Relaxed structures: Cmce KO(110) on Fm-3m SrO(100)

3 cells of KO(110) on 7 of SrO(100), with [1-12] along [01-3]; the film is strained by +4.9% and −4.4% in the plane and −0.2% along its normal. The learned potential PET-MAD placed the film on the substrate, for up to three pairs of terminations. DFT then relaxed up to 6 Å on each side of the interface, with the rest of the substrate held and the rest of the film rigid, and the same atoms of each slab alone.

The interface (48 K, 97 O and 49 Sr atoms), relaxed in r2SCAN+rVV10:
194
Lattice="3.6408 7.2816 0 -10.9224 3.6408 0 0 0 50.4" pbc="T T F"
Sr 0 0 7.455
O -1.821 1.816 7.526
Sr -7.282 3.641 7.455
Sr -3.641 3.641 7.455
Sr 0 3.641 7.455
O -9.103 5.457 7.526
O -5.462 5.457 7.526
O -1.821 5.457 7.526
O 1.819 5.457 7.526
Sr -7.282 7.282 7.455
Sr -3.641 7.282 7.455
Sr 0 7.282 7.455
O -5.462 9.098 7.526
O -1.822 9.098 7.526
O -0.001 0.001 10.007
Sr -5.461 1.822 10.006
Sr -1.82 1.822 10.006
O -7.283 3.642 10.007
O -3.642 3.642 10.007
O -0.001 3.642 10.007
Sr -9.102 5.463 10.006
Sr -5.461 5.463 10.006
Sr -1.82 5.463 10.006
Sr 1.821 5.463 10.006
O -7.283 7.283 10.007
O -3.642 7.283 10.007
O -0.001 7.283 10.007
Sr -5.461 9.104 10.006
Sr 0 0 12.587
O -5.461 1.82 12.587
O -1.82 1.82 12.587
Sr -7.282 3.641 12.587
Sr -3.641 3.641 12.587
Sr 0 3.641 12.587
O -9.102 5.461 12.587
O -5.461 5.461 12.587
O -1.82 5.461 12.587
O 1.82 5.461 12.587
Sr -7.282 7.282 12.587
Sr -3.641 7.282 12.587
Sr 0 7.282 12.587
O -5.461 9.102 12.587
O 0 0 15.161
Sr -5.461 1.82 15.161
Sr -1.82 1.82 15.161
O -7.282 3.641 15.161
O -3.641 3.641 15.161
O 0 3.641 15.161
Sr -9.102 5.461 15.161
Sr -5.461 5.461 15.161
Sr -1.82 5.461 15.161
Sr 1.82 5.461 15.161
O -7.282 7.282 15.161
O -3.641 7.282 15.161
O 0 7.282 15.161
Sr -5.461 9.102 15.161
Sr 0 0 17.736
O -5.461 1.82 17.736
O -1.82 1.82 17.736
Sr -7.282 3.641 17.736
Sr -3.641 3.641 17.736
Sr 0 3.641 17.736
O -9.102 5.461 17.736
O -5.461 5.461 17.736
O -1.82 5.461 17.736
O 1.82 5.461 17.736
Sr -7.282 7.282 17.736
Sr -3.641 7.282 17.736
Sr 0 7.282 17.736
O -5.461 9.102 17.736
Sr -5.467 1.831 20.237
Sr -1.798 1.816 20.268
O -0.015 3.628 20.331
O -7.275 3.666 20.346
O -3.638 3.663 20.281
Sr -1.823 5.441 20.297
Sr 1.809 5.397 20.336
Sr -5.456 5.523 20.345
O -0.005 7.239 20.271
O -3.624 7.301 20.327
Sr -5.456 9.095 20.344
O -7.283 10.899 20.34
Sr -9.105 5.49 20.359
O -7.28 7.29 20.353
O -1.928 1.709 22.7
O -5.371 1.869 22.656
Sr -3.638 3.616 22.717
Sr -0.025 7.228 22.683
Sr -7.216 3.657 22.821
Sr 3.597 7.273 22.793
O -9.124 5.408 22.877
O -1.846 5.426 22.866
O -5.401 5.47 22.902
O 1.789 5.479 22.919
Sr -3.492 7.412 22.942
O -5.411 9.162 22.895
Sr -7.293 7.33 23.046
Sr -0.137 3.571 23.124
O -1.148 2.716 25.344
O -2.703 7.791 25.431
K -3.632 1.401 25.527
K -9.532 5.442 25.491
K -5.145 6.227 25.473
O -7.573 6.942 25.555
K -2.253 5.074 25.733
K 1.748 5.338 25.901
O -0.211 3.663 26.045
K -4.779 9.555 26.024
O -2.358 9.066 26.156
O -6.789 8.002 26.254
O 0.452 7.013 27.616
K -1.009 1.374 27.662
O -9.271 4.267 27.719
O -4.311 5.412 27.677
K -7.158 5.905 27.874
K -2.322 7.21 27.889
K -5.448 3.109 28.381
O 1.522 6.3 28.409
O -8.254 3.537 28.548
O -3.236 4.75 28.485
K -0.52 4.557 28.573
K -6.82 9.317 28.58
O -0.986 2.329 30.078
K -9.368 5.42 30.102
K -4.508 6.634 30.062
O -7.086 7.155 30.126
K 0.395 7.978 30.081
O -2.207 8.361 30.13
O -5.25 2.173 30.968
K -7.826 2.608 30.963
O -0.396 3.386 30.968
K -2.972 3.822 30.963
K 1.882 5.035 30.963
O -6.464 8.241 30.968
K -0.75 1.21 32.482
O -8.947 4.451 32.465
O -4.092 5.665 32.465
K -6.818 6.064 32.482
O 0.762 6.879 32.465
K -1.964 7.278 32.482
K -5.284 3.307 33.351
O -8.002 3.701 33.37
K -0.43 4.521 33.351
O -3.147 4.915 33.37
O 1.707 6.129 33.37
K -6.498 9.375 33.351
O -0.779 2.345 34.866
K -9.13 5.542 34.871
K -4.275 6.756 34.871
O -6.847 7.199 34.866
K 0.579 7.969 34.871
O -1.993 8.413 34.866
O -5.074 2.217 35.757
K -7.649 2.652 35.751
O -0.219 3.431 35.757
K -2.795 3.866 35.751
K 2.059 5.08 35.751
O -6.287 8.285 35.757
K -0.573 1.254 37.271
O -8.77 4.496 37.254
O -3.915 5.709 37.254
K -6.641 6.108 37.271
O 0.939 6.923 37.254
K -1.787 7.322 37.271
K -5.107 3.351 38.139
K -0.253 4.565 38.139
K -6.321 9.419 38.139
O -7.825 3.746 38.158
O -2.97 4.959 38.158
O 1.884 6.173 38.158
K -8.959 5.601 39.644
K -4.105 6.815 39.644
K 0.75 8.029 39.644
O -0.618 2.388 39.701
O -6.686 7.242 39.701
O -1.831 8.456 39.701
K -7.468 2.708 40.486
K -2.614 3.922 40.486
K 2.241 5.136 40.486
O -4.871 2.252 40.577
O -0.016 3.466 40.577
O -6.084 8.32 40.577
O -8.618 4.517 42.024
O -3.764 5.731 42.024
O 1.091 6.944 42.024
K -0.507 1.295 42.082
K -6.575 6.15 42.082
K -1.72 7.363 42.082
O -7.521 3.815 42.795
O -2.667 5.028 42.795
O 2.187 6.242 42.795
K -4.839 3.585 42.926
K 0.015 4.799 42.926
K -6.053 9.653 42.926

The strained slab of Cmce KO(110) alone (48 K and 48 O atoms), relaxed in r2SCAN+rVV10:
96
Lattice="3.6408 7.2816 0 -10.9224 3.6408 0 0 0 30.72" pbc="T T F"
K -9.639 5.574 6.541
K -4.78 6.79 6.544
K 0.073 7.999 6.542
O -1.275 2.167 6.702
O -7.341 7.023 6.7
O -2.486 8.239 6.703
K -3.13 3.803 7.411
K 1.728 5.018 7.41
K -4.335 9.881 7.406
O -5.464 2.064 7.497
O -0.615 3.274 7.496
O -6.682 8.131 7.496
O -9.197 4.37 8.915
O -4.343 5.583 8.915
O 0.512 6.795 8.915
K -0.972 1.133 9.018
K -7.04 5.99 9.016
K -2.185 7.203 9.017
K -5.478 3.249 9.82
O -8.184 3.655 9.775
K -0.625 4.46 9.817
O -3.331 4.869 9.776
O 1.523 6.08 9.776
K -6.69 9.315 9.816
K -9.333 5.486 11.326
K -4.478 6.701 11.325
K 0.375 7.912 11.326
O -1.003 2.299 11.366
O -7.071 7.153 11.365
O -2.217 8.367 11.365
O -5.258 2.165 12.226
O -0.404 3.379 12.226
K -2.98 3.814 12.221
K 1.875 5.028 12.221
O -6.472 8.233 12.226
K -4.193 9.882 12.221
K -0.758 1.202 13.741
O -8.954 4.444 13.723
O -4.1 5.657 13.723
K -6.826 6.057 13.741
O 0.754 6.871 13.723
K -1.971 7.27 13.741
K -5.292 3.3 14.609
O -8.009 3.694 14.628
K -0.437 4.513 14.609
O -3.155 4.907 14.628
O 1.699 6.121 14.628
K -6.505 9.368 14.609
O -0.787 2.338 16.124
K -9.137 5.535 16.129
K -4.283 6.748 16.129
O -6.855 7.192 16.124
K 0.571 7.962 16.129
O -2.001 8.406 16.124
O -5.081 2.21 17.015
K -7.657 2.645 17.009
O -0.227 3.423 17.015
K -2.803 3.858 17.009
K 2.052 5.072 17.009
O -6.295 8.278 17.015
K -0.581 1.246 18.529
O -8.777 4.488 18.512
O -3.923 5.702 18.512
K -6.649 6.101 18.529
O 0.931 6.915 18.512
K -1.794 7.314 18.529
K -5.115 3.344 19.397
O -7.832 3.738 19.416
K -0.26 4.558 19.397
O -2.978 4.952 19.416
O 1.876 6.165 19.416
K -6.328 9.412 19.397
K -8.967 5.594 20.902
K -4.112 6.808 20.902
K 0.742 8.021 20.902
O -0.625 2.38 20.959
O -6.693 7.235 20.959
O -1.839 8.448 20.959
K -7.476 2.701 21.744
K -2.621 3.914 21.744
K 2.233 5.128 21.744
O -4.878 2.244 21.835
O -0.024 3.458 21.835
O -6.092 8.313 21.835
K -0.514 1.288 23.34
O -8.626 4.51 23.282
O -3.771 5.723 23.282
K -6.582 6.142 23.34
O 1.083 6.937 23.282
K -1.728 7.356 23.34
O -7.529 3.807 24.053
O -2.675 5.021 24.053
O 2.18 6.234 24.053
K -4.847 3.578 24.185
K 0.007 4.791 24.185
K -6.061 9.645 24.185
